Relaxed structures: P63mc BeO(11-20) on I-42d CuGaS2(101)

3 cells of BeO(11-20) on 2 of CuGaS2(101), with [1-10-1] along [11-1]; the film is strained by +3.8% and −1.7% in the plane and −0.5% along its normal. The learned potential PET-MAD placed the film on the substrate, for up to three pairs of terminations. DFT then relaxed up to 6 Å on each side of the interface, with the rest of the substrate held and the rest of the film rigid, and the same atoms of each slab alone.

The interface (72 Be, 20 Cu, 20 Ga, 72 O and 40 S atoms), relaxed in r2SCAN+rVV10:
224
Lattice="-2.6528 5.8653 0 -7.9583 -5.8653 0 0 0 53.76" pbc="T T F"
S -9.284 -0.834 7.327
S -3.979 -0.834 7.327
S -6.692 -3.13 8.314
S -4.04 2.735 8.314
Ga -8.339 0.771 8.453
Ga -3.034 0.771 8.453
Ga -5.313 -1.472 9.007
Ga -2.661 4.394 9.007
S -6.557 0.371 9.735
S -1.252 0.371 9.735
Cu -7.859 -3.69 10.195
Cu -5.207 2.175 10.195
S -9.297 -1.992 10.837
S -3.992 -1.992 10.837
Cu -7.992 -0.219 11.418
Cu -2.686 -0.22 11.418
S -6.631 -4.296 12.03
S -3.979 1.569 12.03
Ga -5.306 -2.533 12.619
Ga -2.653 3.332 12.619
S -6.634 -0.767 13.21
S -1.329 -0.767 13.21
Ga -7.958 -4.866 13.802
Ga -5.306 0.999 13.802
S -6.632 2.767 14.396
S -1.326 2.767 14.396
Cu -7.958 -1.333 14.985
Cu -2.653 -1.333 14.985
S -9.282 0.433 15.576
S -3.977 0.433 15.576
Cu -5.306 -3.666 16.168
Cu -2.653 2.199 16.168
S -6.632 -1.901 16.757
S -3.979 3.964 16.757
Ga -5.306 -0.134 17.351
Ga -2.653 5.732 17.351
S -6.634 1.633 17.942
S -1.329 1.633 17.942
Ga -7.958 -2.466 18.534
Ga -5.306 3.399 18.534
S -9.285 -0.699 19.128
S -3.979 -0.699 19.128
Cu -7.958 1.066 19.717
Cu -2.653 1.066 19.717
S -6.629 -3.033 20.308
S -3.977 2.832 20.308
Cu -5.306 -1.267 20.9
Cu -2.653 4.599 20.9
S -6.632 0.499 21.489
S -1.326 0.499 21.489
Ga -7.958 -3.599 22.083
Ga -5.306 2.266 22.083
S -9.287 -1.833 22.674
S -3.982 -1.833 22.674
Ga -7.958 -0.067 23.266
Ga -2.653 -0.067 23.266
S -6.632 -4.165 23.859
S -3.979 1.701 23.859
Cu -5.306 -2.4 24.449
Cu -2.653 3.466 24.449
S -6.593 -0.628 25.014
S -1.327 -0.632 25.053
Cu -7.992 -4.707 25.623
Cu -5.273 1.129 25.665
S -6.612 2.904 26.2
S -1.353 2.922 26.229
Ga -7.936 -1.215 26.759
Ga -2.633 -1.226 26.842
S -9.178 0.606 27.284
S -3.936 0.571 27.435
Ga -5.26 -3.484 28.004
Ga -2.548 2.298 28.101
S -6.628 -1.716 28.575
Cu -0.183 0.081 28.597
S -3.991 4.058 28.679
Cu -5.6 0.251 28.857
S -1.329 1.515 29.784
S -6.774 1.866 29.849
Cu -7.657 -2.976 30.102
Cu -3.061 -2.039 30.072
Be -5.338 -3.92 31.756
O -6.445 -2.702 31.769
O -4.124 -1.337 31.761
O -8.659 0.564 31.861
O -4.652 1.214 31.867
O -2.943 5.128 31.87
Be -7.534 -5.27 31.983
Be -5.698 -1.367 31.957
Be -3.606 0.111 31.99
O -2.471 2.617 32
Be -3.973 2.558 32.051
Be -1.918 4.008 32.051
O -8.149 -4.316 33.129
Be -7.455 -2.849 33.081
Be -3.61 -2.218 33.09
O -8.687 -1.736 33.127
Be -1.28 -0.878 33.101
O -6.351 -0.432 33.072
Be -8.048 -0.241 33.072
O -2.51 0.228 33.135
Be -5.697 1.071 33.069
Be -1.845 1.729 33.134
O -6.944 2.171 33.066
O -4.639 3.505 33.146
Be -5.244 -3.832 34.441
Be -7.592 -5.13 34.484
O -6.492 -2.712 34.452
Be -9.661 -1.873 34.503
O -4.167 -1.401 34.451
Be -5.833 -1.22 34.473
Be -3.48 0.089 34.49
O -8.572 0.551 34.476
O -4.734 1.198 34.48
O -2.394 2.511 34.526
Be -4.064 2.691 34.508
O -2.956 5.106 34.488
O -8.136 -4.33 35.812
Be -7.447 -2.847 35.799
Be -3.627 -2.198 35.8
O -8.694 -1.736 35.816
Be -1.262 -0.892 35.809
O -6.37 -0.423 35.8
Be -8.04 -0.238 35.803
O -2.515 0.214 35.813
Be -5.688 1.065 35.802
Be -1.849 1.711 35.82
O -6.938 2.175 35.794
O -4.612 3.493 35.818
Be -7.601 -5.131 37.145
Be -5.244 -3.827 37.145
O -6.491 -2.714 37.145
Be -9.665 -1.872 37.145
O -4.159 -1.399 37.145
Be -5.833 -1.22 37.145
Be -3.475 0.083 37.145
O -8.581 0.556 37.145
O -4.722 1.196 37.145
O -2.391 2.512 37.145
Be -4.064 2.69 37.145
O -2.954 5.107 37.145
O -8.138 -4.331 38.484
Be -7.454 -2.849 38.483
Be -3.622 -2.198 38.484
O -8.701 -1.736 38.483
Be -1.265 -0.894 38.483
O -6.37 -0.421 38.484
Be -8.044 -0.243 38.484
O -2.512 0.219 38.483
Be -5.686 1.061 38.483
Be -1.854 1.712 38.484
O -6.933 2.174 38.483
O -4.601 3.489 38.484
Be -7.601 -5.131 39.822
Be -5.244 -3.827 39.821
O -6.491 -2.714 39.821
Be -9.665 -1.872 39.821
O -4.159 -1.399 39.822
Be -5.833 -1.22 39.822
Be -3.475 0.083 39.821
O -8.581 0.556 39.822
O -4.722 1.196 39.821
O -2.391 2.512 39.822
Be -4.064 2.69 39.822
O -2.954 5.107 39.821
O -8.138 -4.331 41.16
Be -7.454 -2.849 41.159
Be -3.622 -2.198 41.16
O -8.701 -1.736 41.159
Be -1.265 -0.894 41.159
O -6.37 -0.421 41.16
Be -8.044 -0.243 41.16
O -2.512 0.219 41.159
Be -5.686 1.061 41.159
Be -1.854 1.712 41.16
O -6.933 2.174 41.159
O -4.601 3.489 41.16
Be -7.601 -5.131 42.498
Be -5.244 -3.827 42.498
O -6.491 -2.714 42.498
Be -9.665 -1.872 42.498
O -4.159 -1.399 42.498
Be -5.833 -1.22 42.498
Be -3.475 0.083 42.498
O -8.581 0.556 42.498
O -4.722 1.196 42.498
O -2.391 2.512 42.498
Be -4.064 2.69 42.498
O -2.954 5.107 42.498
O -8.137 -4.334 43.825
Be -7.458 -2.851 43.809
Be -3.619 -2.202 43.81
O -8.707 -1.736 43.825
Be -1.268 -0.896 43.809
O -6.368 -0.424 43.825
Be -8.04 -0.247 43.81
O -2.517 0.219 43.825
Be -5.689 1.06 43.809
Be -1.85 1.708 43.81
O -6.938 2.175 43.825
O -4.6 3.486 43.825
Be -7.584 -5.138 45.214
Be -5.256 -3.817 45.216
O -6.494 -2.713 45.184
Be -9.677 -1.862 45.216
O -4.158 -1.397 45.185
Be -5.815 -1.228 45.214
Be -3.487 0.093 45.216
O -8.579 0.558 45.185
O -4.726 1.197 45.184
O -2.389 2.513 45.185
Be -4.047 2.682 45.214
O -2.957 5.107 45.184
Be -7.662 -2.87 46.272
Be -3.495 -2.363 46.276
Be -1.472 -0.915 46.272
Be -7.917 -0.408 46.276
Be -5.893 1.04 46.272
Be -1.727 1.547 46.276
O -8.154 -4.292 46.455
O -8.662 -1.715 46.456
O -6.386 -0.382 46.455
O -2.472 0.24 46.456
O -6.894 2.195 46.456
O -4.617 3.528 46.455

The strained slab of P63mc BeO(11-20) alone (72 Be and 72 O atoms), relaxed in r2SCAN+rVV10:
144
Lattice="-2.6528 5.8653 0 -7.9583 -5.8653 0 0 0 28" pbc="T T F"
O -6.441 -2.693 6.689
O -4.17 -1.357 6.69
O -8.591 0.598 6.69
O -4.673 1.217 6.689
O -2.402 2.553 6.69
O -2.904 5.127 6.689
Be -7.468 -5.294 6.863
Be -5.442 -3.847 6.863
Be -5.699 -1.384 6.863
Be -3.673 0.063 6.862
Be -3.931 2.526 6.863
Be -1.905 3.973 6.863
Be -7.458 -2.837 7.923
Be -3.596 -2.201 7.924
Be -1.269 -0.882 7.923
Be -8.018 -0.246 7.924
Be -5.69 1.073 7.923
Be -1.828 1.709 7.924
O -8.129 -4.329 7.959
O -8.698 -1.735 7.957
O -6.36 -0.419 7.959
O -2.509 0.221 7.957
O -6.93 2.176 7.957
O -4.592 3.491 7.958
Be -7.59 -5.13 9.337
Be -5.236 -3.825 9.337
O -6.489 -2.712 9.323
Be -9.657 -1.87 9.337
O -4.149 -1.401 9.323
Be -5.821 -1.219 9.337
Be -3.468 0.085 9.337
O -8.57 0.554 9.323
O -4.72 1.199 9.323
O -2.38 2.509 9.324
Be -4.052 2.691 9.337
O -2.952 5.109 9.323
O -8.133 -4.329 10.656
Be -7.443 -2.846 10.652
Be -3.612 -2.195 10.652
O -8.694 -1.736 10.655
Be -1.253 -0.891 10.652
O -6.364 -0.419 10.656
Be -8.033 -0.24 10.652
O -2.504 0.219 10.655
Be -5.675 1.064 10.652
Be -1.843 1.715 10.652
O -6.925 2.174 10.655
O -4.596 3.491 10.655
Be -7.593 -5.129 11.991
Be -5.235 -3.825 11.99
O -6.482 -2.712 11.99
Be -9.656 -1.87 11.99
O -4.151 -1.397 11.991
Be -5.824 -1.219 11.991
Be -3.467 0.085 11.99
O -8.572 0.558 11.991
O -4.714 1.198 11.99
O -2.382 2.513 11.991
Be -4.056 2.691 11.991
O -2.945 5.108 11.99
O -8.13 -4.33 13.329
Be -7.446 -2.848 13.328
Be -3.614 -2.196 13.329
O -8.693 -1.735 13.328
Be -1.256 -0.892 13.328
O -6.361 -0.42 13.329
Be -8.035 -0.241 13.329
O -2.503 0.22 13.328
Be -5.677 1.063 13.328
Be -1.845 1.714 13.329
O -6.924 2.175 13.328
O -4.593 3.491 13.329
Be -7.593 -5.129 14.667
Be -5.235 -3.825 14.667
O -6.482 -2.712 14.667
Be -9.656 -1.87 14.667
O -4.151 -1.397 14.667
Be -5.824 -1.219 14.667
Be -3.467 0.085 14.667
O -8.572 0.558 14.667
O -4.714 1.198 14.667
O -2.382 2.513 14.667
Be -4.056 2.691 14.667
O -2.945 5.108 14.667
O -8.13 -4.33 16.005
Be -7.446 -2.848 16.005
Be -3.614 -2.196 16.006
O -8.693 -1.735 16.005
Be -1.256 -0.892 16.005
O -6.361 -0.42 16.005
Be -8.035 -0.241 16.006
O -2.503 0.22 16.005
Be -5.677 1.063 16.005
Be -1.845 1.714 16.006
O -6.924 2.175 16.005
O -4.593 3.491 16.005
Be -7.593 -5.129 17.344
Be -5.235 -3.825 17.343
O -6.482 -2.712 17.343
Be -9.656 -1.87 17.343
O -4.151 -1.397 17.344
Be -5.824 -1.219 17.344
Be -3.467 0.085 17.343
O -8.572 0.558 17.344
O -4.714 1.198 17.343
O -2.382 2.513 17.344
Be -4.056 2.691 17.344
O -2.945 5.108 17.343
O -8.128 -4.333 18.67
Be -7.449 -2.849 18.655
Be -3.61 -2.201 18.656
O -8.698 -1.734 18.671
Be -1.259 -0.894 18.655
O -6.36 -0.423 18.67
Be -8.031 -0.246 18.656
O -2.509 0.221 18.671
Be -5.681 1.061 18.655
Be -1.841 1.71 18.656
O -6.93 2.176 18.671
O -4.591 3.488 18.67
O -6.486 -2.712 20.029
O -4.149 -1.395 20.03
O -8.571 0.56 20.03
O -4.717 1.199 20.029
O -2.381 2.515 20.03
O -2.949 5.109 20.029
Be -7.575 -5.137 20.059
Be -5.247 -3.816 20.061
Be -9.669 -1.861 20.061
Be -5.807 -1.226 20.059
Be -3.479 0.094 20.061
Be -4.038 2.684 20.059
Be -7.653 -2.868 21.118
Be -3.487 -2.361 21.121
Be -1.463 -0.913 21.118
Be -7.908 -0.406 21.121
Be -5.885 1.042 21.118
Be -1.718 1.549 21.121
O -8.146 -4.29 21.3
O -8.654 -1.714 21.301
O -6.377 -0.38 21.3
O -2.464 0.242 21.301
O -6.885 2.197 21.301
O -4.609 3.53 21.3

The interface (72 Be, 20 Cu, 20 Ga, 72 O and 40 S atoms), relaxed in r2SCAN+rVV10:
224
Lattice="-2.6528 5.8653 0 -7.9583 -5.8653 0 0 0 53.76" pbc="T T F"
S -6.952 1.563 7.349
S -1.647 1.563 7.349
Cu -8.031 -5.598 7.903
Cu -5.378 0.267 7.903
Cu -8.263 -3.011 8.555
Cu -5.611 2.854 8.555
S -9.19 -0.915 8.855
S -3.884 -0.915 8.855
Ga -7.873 0.956 9.306
Ga -2.568 0.956 9.306
S -6.598 -3.18 10.011
S -3.945 2.685 10.011
Ga -5.313 -1.379 10.601
Ga -2.66 4.486 10.601
S -6.64 0.38 11.185
S -1.335 0.38 11.185
Cu -7.958 -3.727 11.763
Cu -5.305 2.138 11.763
S -9.282 -1.967 12.362
S -3.977 -1.967 12.362
Cu -7.958 -0.2 12.953
Cu -2.653 -0.2 12.953
S -6.632 -4.301 13.543
S -3.979 1.565 13.543
Ga -5.306 -2.533 14.136
Ga -2.653 3.332 14.136
S -6.634 -0.767 14.728
S -1.329 -0.767 14.728
Ga -7.958 -4.866 15.319
Ga -5.306 0.999 15.319
S -6.632 2.767 15.913
S -1.326 2.767 15.913
Cu -7.958 -1.333 16.502
Cu -2.653 -1.333 16.502
S -9.282 0.433 17.094
S -3.977 0.433 17.094
Cu -5.306 -3.666 17.685
Cu -2.653 2.199 17.685
S -6.632 -1.901 18.275
S -3.979 3.964 18.275
Ga -5.306 -0.134 18.868
Ga -2.653 5.732 18.868
S -6.634 1.633 19.46
S -1.329 1.633 19.46
Ga -7.958 -2.466 20.051
Ga -5.306 3.399 20.051
S -9.285 -0.699 20.645
S -3.979 -0.699 20.645
Cu -7.958 1.066 21.234
Cu -2.653 1.066 21.234
S -6.629 -3.033 21.826
S -3.977 2.832 21.826
Cu -5.306 -1.267 22.417
Cu -2.653 4.599 22.417
S -6.632 0.499 23.006
S -1.326 0.499 23.006
Ga -7.958 -3.599 23.6
Ga -5.306 2.266 23.6
S -9.287 -1.833 24.192
S -3.982 -1.833 24.192
Ga -7.968 -0.06 24.756
Ga -2.636 -0.072 24.789
S -6.646 -4.166 25.365
S -3.954 1.691 25.394
Cu -5.326 -2.39 25.978
Cu -2.595 3.437 26.018
S -6.662 -0.615 26.519
S -1.281 -0.632 26.543
Cu -7.971 -4.68 27.154
Cu -5.152 0.994 27.229
S -6.545 2.79 27.607
S -9.255 -2.914 27.868
Ga -2.609 -1.276 28.285
Ga -8.021 -1.017 28.337
Ga -5.666 -3.267 28.923
S -9.413 0.668 29.014
S -3.865 0.424 29.059
Ga -2.686 2.239 29.569
S -6.318 -1.335 29.771
S -4.124 3.808 30.022
O -2.188 2.222 31.594
O -3.982 -1.708 31.823
O -6.135 1.594 31.785
Be -5.549 3.033 31.786
O -7.953 -2.379 31.901
Be -7.314 -0.97 31.854
O -8.366 0.202 31.855
Be -9.444 -2.294 31.995
Be -3.302 -0.369 31.97
O -1.772 -0.258 31.953
Be -1.152 1.082 32.012
Be -7.644 1.524 32.028
Be -4.984 -1.869 33.043
Be -5.582 0.737 33.023
O -7.989 -4.665 33.113
O -5.669 -3.359 33.096
Be -7.322 -3.177 33.099
O -6.226 -0.77 33.076
Be -9.388 0.084 33.062
O -3.932 0.594 33.08
Be -3.289 2.062 33.057
O -4.463 3.168 33.067
O -2.16 4.472 33.09
Be -3.824 4.668 33.089
O -4.026 -1.728 34.448
Be -7.187 -0.891 34.439
O -6.12 1.533 34.439
O -2.258 2.177 34.386
Be -5.44 3.02 34.427
O -7.88 -2.377 34.475
Be -9.543 -2.19 34.462
O -1.697 -0.42 34.483
Be -3.369 -0.238 34.46
O -8.451 0.216 34.461
Be -1.002 1.051 34.469
Be -7.783 1.713 34.468
O -8.004 -4.668 35.787
O -5.673 -3.35 35.786
Be -7.339 -3.17 35.787
Be -4.983 -1.865 35.772
O -6.231 -0.755 35.779
Be -9.403 0.083 35.78
O -3.903 0.566 35.778
Be -5.578 0.741 35.768
Be -3.221 2.045 35.766
O -4.466 3.146 35.771
O -2.139 4.462 35.782
Be -3.811 4.641 35.786
O -7.881 -2.375 37.117
Be -9.555 -2.197 37.117
O -4.023 -1.735 37.116
Be -7.197 -0.893 37.116
O -1.691 -0.42 37.117
Be -3.365 -0.242 37.117
O -8.444 0.22 37.116
Be -1.007 1.062 37.116
O -6.112 1.535 37.117
Be -7.786 1.714 37.117
O -2.254 2.175 37.116
Be -5.428 3.017 37.116
O -8.002 -4.668 38.454
O -5.67 -3.353 38.455
Be -7.344 -3.174 38.455
Be -4.986 -1.87 38.454
O -6.233 -0.757 38.454
Be -9.408 0.085 38.454
O -3.902 0.558 38.455
Be -5.576 0.736 38.455
Be -3.218 2.04 38.454
O -4.465 3.153 38.454
O -2.133 4.468 38.455
Be -3.807 4.646 38.455
O -7.881 -2.375 39.793
Be -9.555 -2.197 39.793
O -4.023 -1.735 39.792
Be -7.197 -0.893 39.792
O -1.691 -0.42 39.793
Be -3.365 -0.242 39.793
O -8.444 0.22 39.792
Be -1.007 1.062 39.792
O -6.112 1.535 39.793
Be -7.786 1.714 39.793
O -2.254 2.175 39.792
Be -5.428 3.017 39.792
O -8.002 -4.668 41.131
O -5.67 -3.353 41.131
Be -7.344 -3.174 41.131
Be -4.986 -1.87 41.131
O -6.233 -0.757 41.131
Be -9.408 0.085 41.131
O -3.902 0.558 41.131
Be -5.576 0.736 41.131
Be -3.218 2.04 41.131
O -4.465 3.153 41.131
O -2.133 4.468 41.131
Be -3.807 4.646 41.131
O -7.881 -2.375 42.469
Be -9.555 -2.197 42.469
O -4.023 -1.735 42.469
Be -7.197 -0.893 42.469
O -1.691 -0.42 42.469
Be -3.365 -0.242 42.469
O -8.444 0.22 42.469
Be -1.007 1.062 42.469
O -6.112 1.535 42.469
Be -7.786 1.714 42.469
O -2.254 2.175 42.469
Be -5.428 3.017 42.469
O -8.007 -4.667 43.797
O -5.669 -3.355 43.796
Be -7.34 -3.179 43.782
Be -4.99 -1.872 43.78
O -6.239 -0.757 43.797
Be -9.411 0.083 43.78
O -3.9 0.555 43.796
Be -5.572 0.732 43.782
Be -3.221 2.038 43.78
O -4.47 3.153 43.797
O -2.132 4.465 43.796
Be -3.803 4.642 43.782
O -7.88 -2.373 45.156
Be -9.537 -2.204 45.185
O -4.026 -1.734 45.155
Be -7.209 -0.884 45.187
O -1.69 -0.418 45.156
Be -3.347 -0.249 45.185
O -8.447 0.221 45.155
Be -1.02 1.072 45.187
O -6.111 1.537 45.156
Be -7.768 1.706 45.185
O -2.257 2.176 45.155
Be -5.441 3.027 45.187
Be -7.217 -3.339 46.247
Be -5.194 -1.891 46.243
Be -9.615 0.064 46.243
Be -5.449 0.571 46.247
Be -3.425 2.019 46.243
Be -3.68 4.481 46.247
O -7.963 -4.646 46.427
O -5.686 -3.313 46.426
O -6.194 -0.736 46.427
O -3.918 0.597 46.426
O -4.426 3.174 46.427
O -2.149 4.507 46.426
